Relaxed surfaces of Y2CoGa8 (P4/mmm)

Miller indices refer to the conventional cell with roughly a = 4.2 Å, c = 11.0 Å. A slab's termination, or an adsorbate's site, needn't be the most stable one. Unless it was free, the lattice is the bulk crystal's, which may come from another functional.

A (001) slab (2 Co, 16 Ga and 4 Y atoms), relaxed in RPBE with the first 6 atoms held:
22
Lattice="4.2903 0 0 0 8.5807 0 0 0 24.3664" pbc="T T F"
Ga 2.145 0 11.982
Ga 0 2.145 11.982
Ga 2.145 4.29 11.982
Ga 0 6.436 11.982
Co 0 0 13.283
Co 0 4.29 13.283
Ga 2.181 0.509 7.434
Ga 2.181 3.782 7.434
Ga 0.038 2.145 7.518
Ga 1.734 6.436 7.564
Y 4.288 4.36 9.799
Y 4.288 8.511 9.799
Ga 2.145 2.145 9.959
Ga 2.142 6.436 10.17
Ga 4.29 2.145 14.583
Ga 2.144 4.294 14.578
Ga 0.002 6.436 14.573
Ga 2.144 8.577 14.578
Y 4.289 0 16.646
Ga 2.143 2.145 16.572
Y 4.289 4.29 16.646
Ga 2.145 6.436 16.58

A (001) slab with N added as an adsorbate (4 Co, 32 Ga, 1 N and 8 Y atoms), relaxed in RPBE with the first 28 atoms held:
45
Lattice="8.5807 0 0 0 8.5807 0 0 0 24.3664" pbc="T T F"
Ga 2.181 0.509 6.184
Ga 6.471 0.509 6.184
Ga 2.181 3.782 6.184
Ga 6.471 3.782 6.184
Ga 0.038 2.145 6.268
Ga 4.329 2.145 6.268
Ga 1.734 6.436 6.314
Ga 6.025 6.436 6.314
Y 4.288 4.36 8.549
Y 8.578 4.36 8.549
Y 4.288 8.511 8.549
Y 8.578 8.511 8.549
Ga 2.145 2.145 8.709
Ga 6.435 2.145 8.709
Ga 2.142 6.436 8.92
Ga 6.433 6.436 8.92
Ga 2.145 0 10.732
Ga 6.436 0 10.732
Ga 0 2.145 10.732
Ga 4.29 2.145 10.732
Ga 2.145 4.29 10.732
Ga 6.436 4.29 10.732
Ga 0 6.436 10.732
Ga 4.29 6.436 10.732
Co 0 0 12.033
Co 4.29 0 12.033
Co 0 4.29 12.033
Co 4.29 4.29 12.033
Ga 2.133 0.009 13.33
Ga 6.448 0.011 13.33
Ga 0.003 2.145 13.317
Ga 4.294 2.145 13.332
Ga 2.133 4.282 13.33
Ga 6.448 4.28 13.33
Ga 0.004 6.435 13.318
Ga 4.294 6.436 13.288
Ga 2.094 6.436 15.27
Ga 6.493 6.435 15.267
Y 0 0.022 15.394
Y 0 4.268 15.394
Y 4.292 4.397 15.412
Y 4.292 8.474 15.412
N 4.29 2.145 15.486
Ga 2.145 2.145 15.674
Ga 6.438 2.145 15.674

A (001) slab with N added as an adsorbate (4 Co, 32 Ga, 1 N and 8 Y atoms), relaxed in RPBE with the first 28 atoms held:
45
Lattice="8.5807 0 0 0 8.5807 0 0 0 24.3664" pbc="T T F"
Ga 2.181 0.509 6.184
Ga 6.471 0.509 6.184
Ga 2.181 3.782 6.184
Ga 6.471 3.782 6.184
Ga 0.038 2.145 6.268
Ga 4.329 2.145 6.268
Ga 1.734 6.436 6.314
Ga 6.025 6.436 6.314
Y 4.288 4.36 8.549
Y 8.578 4.36 8.549
Y 4.288 8.511 8.549
Y 8.578 8.511 8.549
Ga 2.145 2.145 8.709
Ga 6.435 2.145 8.709
Ga 2.142 6.436 8.92
Ga 6.433 6.436 8.92
Ga 2.145 0 10.732
Ga 6.436 0 10.732
Ga 0 2.145 10.732
Ga 4.29 2.145 10.732
Ga 2.145 4.29 10.732
Ga 6.436 4.29 10.732
Ga 0 6.436 10.732
Ga 4.29 6.436 10.732
Co 0 0 12.033
Co 4.29 0 12.033
Co 0 4.29 12.033
Co 4.29 4.29 12.033
Ga 8.474 6.436 13.244
Ga 6.454 0.1 13.336
Ga 4.281 2.145 13.33
Ga 6.454 4.19 13.336
Ga 4.182 6.436 13.323
Ga 0.031 2.145 13.402
Ga 2.133 4.313 13.369
Ga 2.133 8.558 13.369
Ga 6.276 6.436 15.09
Y 4.341 0.026 15.404
Ga 2.098 2.145 15.357
Ga 6.492 2.145 15.387
Y 4.341 4.265 15.404
Y 0.021 4.572 15.577
Y 0.021 8.299 15.577
Ga 2.476 6.436 16.397
N 0.608 6.436 16.553

A (001) slab (4 Co, 32 Ga and 8 Y atoms), relaxed in RPBE with the first 28 atoms held:
44
Lattice="8.5807 0 0 0 8.5807 0 0 0 24.3664" pbc="T T F"
Ga 2.181 0.509 6.184
Ga 6.471 0.509 6.184
Ga 2.181 3.782 6.184
Ga 6.471 3.782 6.184
Ga 0.038 2.145 6.268
Ga 4.329 2.145 6.268
Ga 1.734 6.436 6.314
Ga 6.025 6.436 6.314
Y 4.288 4.36 8.549
Y 8.578 4.36 8.549
Y 4.288 8.511 8.549
Y 8.578 8.511 8.549
Ga 2.145 2.145 8.709
Ga 6.435 2.145 8.709
Ga 2.142 6.436 8.92
Ga 6.433 6.436 8.92
Ga 2.145 0 10.732
Ga 6.436 0 10.732
Ga 0 2.145 10.732
Ga 4.29 2.145 10.732
Ga 2.145 4.29 10.732
Ga 6.436 4.29 10.732
Ga 0 6.436 10.732
Ga 4.29 6.436 10.732
Co 0 0 12.033
Co 4.29 0 12.033
Co 0 4.29 12.033
Co 4.29 4.29 12.033
Ga 0.002 2.145 13.328
Ga 4.292 2.145 13.328
Ga 2.144 4.296 13.327
Ga 6.435 4.296 13.327
Ga 0.002 6.435 13.319
Ga 4.292 6.436 13.319
Ga 2.144 8.575 13.327
Ga 6.435 8.575 13.327
Ga 2.145 2.145 15.319
Ga 6.435 2.145 15.319
Ga 2.147 6.436 15.329
Ga 6.438 6.435 15.329
Y 0 0.001 15.387
Y 4.291 0 15.386
Y 0 4.29 15.387
Y 4.29 4.29 15.387

A (001) slab (2 Co, 16 Ga and 4 Y atoms), relaxed in r2SCAN with the first 6 atoms held:
22
Lattice="4.206 0 0 0 8.412 0 0 0 24.1782" pbc="T T F"
Ga 2.103 0 11.892
Ga 0 2.103 11.892
Ga 2.103 4.206 11.892
Ga 0 6.309 11.892
Co 0 0 13.161
Co 0 4.206 13.161
Ga 2.103 0.513 7.434
Ga 2.103 3.693 7.434
Ga 0.002 2.103 7.499
Ga 2.098 6.309 7.71
Y 0 4.29 9.709
Y 0 8.328 9.709
Ga 2.102 2.103 9.916
Ga 2.103 6.309 10.211
Ga 0.001 2.103 14.435
Ga 2.103 4.211 14.428
Ga 0 6.309 14.422
Ga 2.103 8.407 14.428
Ga 2.103 2.103 16.317
Ga 2.103 6.309 16.327
Y 0 0.002 16.491
Y 0 4.204 16.491

A (113) slab (5 Co, 40 Ga and 10 Y atoms), relaxed in r2SCAN:
55
Lattice="5.9481 0 0 2.9741 14.18 0 0 0 25.2608" pbc="T T F"
Ga 4.382 13.957 7.635
Ga 7.514 13.957 7.635
Ga 2.974 2.657 7.706
Y 5.948 2.492 7.784
Ga 1.615 5.098 7.831
Ga 4.333 5.098 7.831
Ga 5.948 8.177 8.041
Y 2.974 7.867 8.208
Ga 4.443 10.466 8.244
Ga 7.453 10.466 8.244
Co 5.948 12.336 8.292
Y 2.974 0.705 10.144
Ga 4.44 12.286 10.09
Ga 7.457 12.286 10.09
Ga 5.948 0.718 10.162
Ga 1.541 3.365 10.182
Ga 4.407 3.365 10.182
Ga 2.974 5.941 10.402
Y 5.948 5.98 10.377
Co 2.974 10.41 10.441
Ga 4.523 8.574 10.614
Ga 7.373 8.574 10.614
Ga 4.439 10.456 12.372
Ga 7.457 10.456 12.372
Ga 5.948 13.049 12.549
Y 2.974 13.056 12.533
Ga 1.487 1.476 12.63
Ga 4.461 1.476 12.63
Co 5.948 8.566 12.63
Y 2.974 4.076 12.728
Ga 5.948 4.083 12.712
Ga 1.509 6.676 12.888
Ga 4.439 6.676 12.888
Ga 4.523 8.558 14.647
Ga 7.373 8.558 14.647
Co 2.974 6.722 14.82
Ga 2.974 11.191 14.859
Y 5.948 11.152 14.884
Ga 2.974 2.234 15.099
Y 5.948 2.247 15.117
Ga 4.407 13.767 15.079
Ga 7.489 13.767 15.079
Ga 1.509 4.846 15.17
Ga 4.44 4.846 15.17
Co 5.948 4.795 16.969
Ga 1.505 6.666 17.017
Ga 4.443 6.666 17.017
Y 2.974 9.265 17.053
Ga 5.948 8.955 17.219
Ga 4.333 12.034 17.43
Ga 7.563 12.034 17.43
Y 2.974 0.46 17.477
Ga 5.948 0.295 17.555
Ga 1.566 3.175 17.625
Ga 4.382 3.175 17.625

A (100) slab (3 Co, 24 Ga and 6 Y atoms), relaxed in r2SCAN with the first 11 atoms held:
33
Lattice="4.206 0 0 0 11.0211 0 0 0 25.8149" pbc="T T F"
Co 0 0 11.856
Ga 2.103 1.269 11.856
Y 0 3.368 11.856
Ga 2.103 5.511 11.856
Y 0 7.653 11.856
Ga 2.103 9.752 11.856
Ga 0 1.269 13.959
Ga 2.103 3.326 13.959
Ga 0 5.511 13.959
Ga 2.103 7.696 13.959
Ga 0 9.752 13.959
Ga 2.103 1.245 7.555
Y 0 3.326 7.605
Y 0 7.695 7.605
Ga 2.103 9.776 7.555
Co 0 0 7.8
Ga 2.103 5.511 7.828
Ga 2.103 3.387 9.692
Ga 0 5.511 9.698
Ga 2.103 7.634 9.692
Ga 0 1.285 9.75
Ga 0 9.736 9.75
Ga 2.103 5.511 15.601
Co 0 0 16.045
Ga 2.103 1.287 16.076
Y 0 3.446 16.136
Y 0 7.575 16.136
Ga 2.103 9.734 16.076
Ga 2.103 5.511 18.094
Ga 0 1.273 18.241
Ga 0 9.748 18.241
Ga 2.103 2.884 18.414
Ga 2.103 8.137 18.414

A (112) slab (8 Co, 64 Ga and 16 Y atoms), relaxed in r2SCAN:
88
Lattice="11.8963 0 0 0 12.5238 0 0 0 25.7689" pbc="T T F"
Ga 5.879 0.723 7.515
Ga 11.827 0.723 7.515
Y 2.904 1.341 7.986
Y 8.852 1.341 7.986
Ga 1.551 11.215 8.315
Ga 4.259 11.216 8.316
Ga 7.499 11.215 8.315
Ga 10.207 11.216 8.316
Ga 5.88 3.295 8.63
Ga 11.828 3.295 8.63
Co 5.879 9.791 9.264
Co 11.827 9.791 9.264
Ga 1.492 7.969 9.491
Ga 4.318 7.969 9.49
Ga 7.44 7.969 9.491
Ga 10.266 7.969 9.49
Ga 5.879 5.805 9.582
Ga 11.827 5.805 9.582
Y 2.905 5.314 9.858
Y 8.853 5.314 9.858
Ga 1.64 2.53 10.392
Ga 4.172 2.531 10.392
Ga 7.588 2.53 10.392
Ga 10.12 2.531 10.392
Ga 2.907 0.017 10.638
Ga 8.855 0.017 10.638
Y 5.881 0.094 10.613
Y 11.829 0.094 10.613
Ga 1.43 10.055 11.047
Ga 4.379 10.056 11.045
Ga 7.378 10.055 11.047
Ga 10.327 10.056 11.045
Co 2.906 8.312 11.702
Co 8.854 8.312 11.702
Ga 1.372 6.525 12.127
Ga 4.44 6.525 12.126
Ga 7.32 6.525 12.127
Ga 10.388 6.525 12.126
Y 5.88 3.928 12.382
Y 11.828 3.928 12.382
Ga 2.907 3.944 12.499
Ga 8.855 3.944 12.499
Ga 1.419 1.318 12.885
Ga 4.393 1.318 12.884
Ga 7.367 1.318 12.885
Ga 10.342 1.318 12.884
Ga 5.881 11.216 13.27
Ga 11.829 11.216 13.27
Y 2.906 11.232 13.387
Y 8.854 11.232 13.387
Ga 1.466 8.634 13.643
Ga 4.346 8.635 13.642
Ga 7.414 8.634 13.643
Ga 10.294 8.635 13.642
Co 5.88 6.848 14.066
Co 11.828 6.848 14.066
Ga 1.405 5.103 14.723
Ga 4.404 5.105 14.722
Ga 7.353 5.103 14.723
Ga 10.352 5.105 14.722
Ga 5.881 2.619 15.131
Ga 11.829 2.619 15.131
Y 2.907 2.542 15.156
Y 8.855 2.542 15.156
Ga 1.198 0.105 15.377
Ga 4.614 0.106 15.376
Ga 7.146 0.105 15.377
Ga 10.562 0.106 15.376
Y 5.879 9.846 15.911
Y 11.827 9.846 15.911
Ga 2.905 9.355 16.187
Ga 8.853 9.355 16.187
Ga 1.344 7.191 16.279
Ga 4.466 7.19 16.278
Ga 7.292 7.191 16.279
Ga 10.414 7.19 16.278
Co 2.905 5.369 16.505
Co 8.853 5.369 16.505
Ga 2.906 11.865 17.139
Ga 8.854 11.865 17.139
Ga 1.285 3.944 17.453
Ga 4.525 3.945 17.454
Ga 7.233 3.944 17.453
Ga 10.473 3.945 17.454
Y 5.878 1.296 17.783
Y 11.826 1.296 17.783
Ga 2.905 1.913 18.254
Ga 8.853 1.913 18.254

A (001) slab (4 Co, 32 Ga and 8 Y atoms), relaxed in r2SCAN:
44
Lattice="4.206 0 0 0 16.8239 0 0 0 26.3211" pbc="T T F"
Ga 0 13.882 7.145
Ga 0 10.637 7.435
Ga 2.103 12.188 7.515
Ga 2.103 15.157 7.784
Y 0 0.097 9.728
Y 0 8.574 9.711
Y 0 4.329 9.772
Ga 2.103 6.448 9.929
Ga 2.103 10.729 9.919
Y 0 12.87 9.936
Ga 2.103 2.231 9.962
Ga 2.103 14.897 10.347
Ga 2.103 4.356 11.816
Ga 0 6.449 11.79
Ga 2.103 8.512 11.841
Ga 2.103 0.27 11.93
Ga 0 2.232 11.867
Ga 0 10.68 11.89
Ga 2.103 12.692 11.991
Ga 0 14.925 12.032
Co 0 4.349 13.103
Co 0 8.593 13.069
Co 0 12.761 13.218
Co 0 0.181 13.252
Ga 2.103 4.28 14.33
Ga 0 6.513 14.289
Ga 0 2.269 14.431
Ga 2.103 8.682 14.391
Ga 2.103 0.1 14.481
Ga 0 10.644 14.454
Ga 2.103 12.768 14.506
Ga 0 14.861 14.532
Ga 2.103 6.485 15.974
Ga 2.103 2.317 16.402
Y 0 4.459 16.385
Ga 2.103 10.643 16.359
Ga 2.103 14.86 16.392
Y 0 12.741 16.549
Y 0 0.162 16.611
Y 0 8.509 16.593
Ga 2.103 6.745 18.537
Ga 2.103 3.776 18.806
Ga 0 2.225 18.887
Ga 0 5.47 19.176
